Relaxed structures from a DFT study of aniline adsorbed on GaN(0001), with OH on three in four of the top Ga atoms and H2O on the rest

They can include metastable forms and reference structures, such as a clean host or a free molecule. Learned potentials proposed many of the starting structures, and made any amorphous part.

A slab (C6Ga48H31N49O12), relaxed in r2SCAN+rVV10 with the first 57 atoms held:
146
Lattice="11.0056 0 0 -5.5028 9.5311 0 0 0 33" pbc="T T F"
H 1.828 0.011 5
H -0.904 1.588 5.001
H 1.827 3.166 5.001
H 7.331 3.188 5
H 4.599 4.765 5.001
H 7.33 6.343 5
H 1.828 6.365 5.001
H -0.904 7.942 5.001
H 1.827 9.52 5.001
N 7.339 0.003 6.021
N 4.586 1.588 5.954
N 10.085 1.588 6.021
N 1.836 3.18 6.021
N 7.339 3.174 6.02
N -0.917 4.766 5.954
N 4.582 4.765 6.021
N -3.667 6.357 6.02
N 1.836 6.351 6.021
N -0.921 7.942 6.021
N 4.586 7.942 5.954
N -3.667 9.528 6.02
Ga 3.708 0.068 6.604
Ga 0.917 1.588 6.64
Ga 6.341 1.589 6.604
Ga 3.708 3.109 6.604
Ga -1.795 3.245 6.604
Ga 0.839 4.766 6.604
Ga 6.42 4.765 6.64
Ga -1.795 6.286 6.604
Ga 3.708 6.422 6.604
Ga 0.917 7.942 6.64
Ga 6.342 7.943 6.604
Ga 3.708 9.463 6.603
N 3.668 0 8.56
N 9.171 0 8.56
N 0.917 1.589 8.56
N 6.42 1.589 8.56
N -1.834 3.177 8.56
N 3.668 3.177 8.56
N 0.917 4.766 8.56
N 6.42 4.766 8.56
N -1.834 6.354 8.56
N 3.668 6.354 8.56
N -4.586 7.943 8.56
N 0.917 7.943 8.56
Ga 1.834 0 9.198
Ga 7.337 0 9.198
Ga -0.917 1.589 9.198
Ga 4.586 1.589 9.198
Ga 1.834 3.177 9.198
Ga 7.337 3.177 9.198
Ga -0.917 4.766 9.198
Ga 4.586 4.766 9.198
Ga -3.668 6.354 9.198
Ga 1.834 6.354 9.198
Ga -0.917 7.943 9.198
Ga 4.586 7.943 9.198
N 7.334 0.002 11.14
N -0.913 1.603 11.133
N 4.584 1.587 11.142
N 1.837 3.172 11.14
N -0.913 4.772 11.139
N 7.339 6.336 11.146
N 1.831 6.352 11.14
N -0.911 7.949 11.135
N 4.583 7.951 11.14
N -3.672 9.523 11.133
N 7.327 3.177 11.152
N 4.596 4.773 11.151
Ga 9.171 0.02 11.771
Ga 0.919 1.578 11.778
Ga 6.411 1.584 11.805
Ga -1.838 3.191 11.784
Ga 3.676 3.179 11.78
Ga 0.917 4.761 11.787
Ga 6.423 4.76 11.834
Ga -1.826 6.363 11.787
Ga 3.664 6.363 11.781
Ga 0.919 7.943 11.792
Ga 6.423 7.928 11.774
Ga -1.84 9.53 11.789
N 9.181 0.045 13.711
N 0.928 1.569 13.713
N -1.841 3.206 13.72
N 3.676 3.189 13.721
N 0.925 4.745 13.741
N -1.814 6.375 13.721
N 3.661 6.387 13.727
N 0.926 7.939 13.726
N 6.415 7.912 13.712
N -1.855 9.528 13.725
N 6.398 1.57 13.761
N 6.42 4.752 13.814
Ga 1.847 3.157 14.298
Ga 4.585 7.973 14.277
Ga -0.9 1.633 14.356
Ga 4.556 1.586 14.382
Ga 7.346 3.143 14.403
Ga -0.919 4.785 14.367
Ga 4.562 4.79 14.382
Ga -3.642 6.361 14.395
Ga 1.828 6.354 14.383
Ga -0.91 7.965 14.379
Ga -3.681 9.507 14.372
Ga 1.847 9.515 14.367
O 4.216 1.624 16.208
O -0.645 1.881 16.168
O 1.933 2.838 16.219
O 7.526 2.877 16.238
O 4.288 4.853 16.195
O -0.9 5.086 16.198
O 1.939 6.268 16.212
O -3.431 6.486 16.227
O -0.811 8.289 16.188
O 4.66 8.288 16.196
O -3.989 9.352 16.199
O 2.143 9.519 16.199
H 7.316 1.945 16.434
H 2.801 2.307 16.383
H 3.471 5.361 16.403
H -2.559 6.083 16.404
H 3.854 8.809 16.443
H 5.527 8.824 16.353
H 4.248 0.704 16.526
H 1.144 2.303 16.474
H 1.156 5.803 16.543
H -3.51 8.557 16.494
H 9.511 2.111 16.571
H 1.473 8.961 16.619
H -0.859 4.246 16.67
H -0.696 7.476 16.692
H 5.33 4.756 17.193
H 6.779 3.892 17.294
H 6.761 5.523 17.632
N 6.243 4.651 17.801
H 4.918 2.545 18.619
C 5.966 4.33 19.172
C 5.248 3.171 19.443
H 6.94 6.07 19.961
C 6.388 5.167 20.195
C 4.961 2.847 20.762
H 4.402 1.945 20.981
C 6.092 4.834 21.511
C 5.382 3.675 21.797
H 6.419 5.484 22.314
H 5.154 3.418 22.823
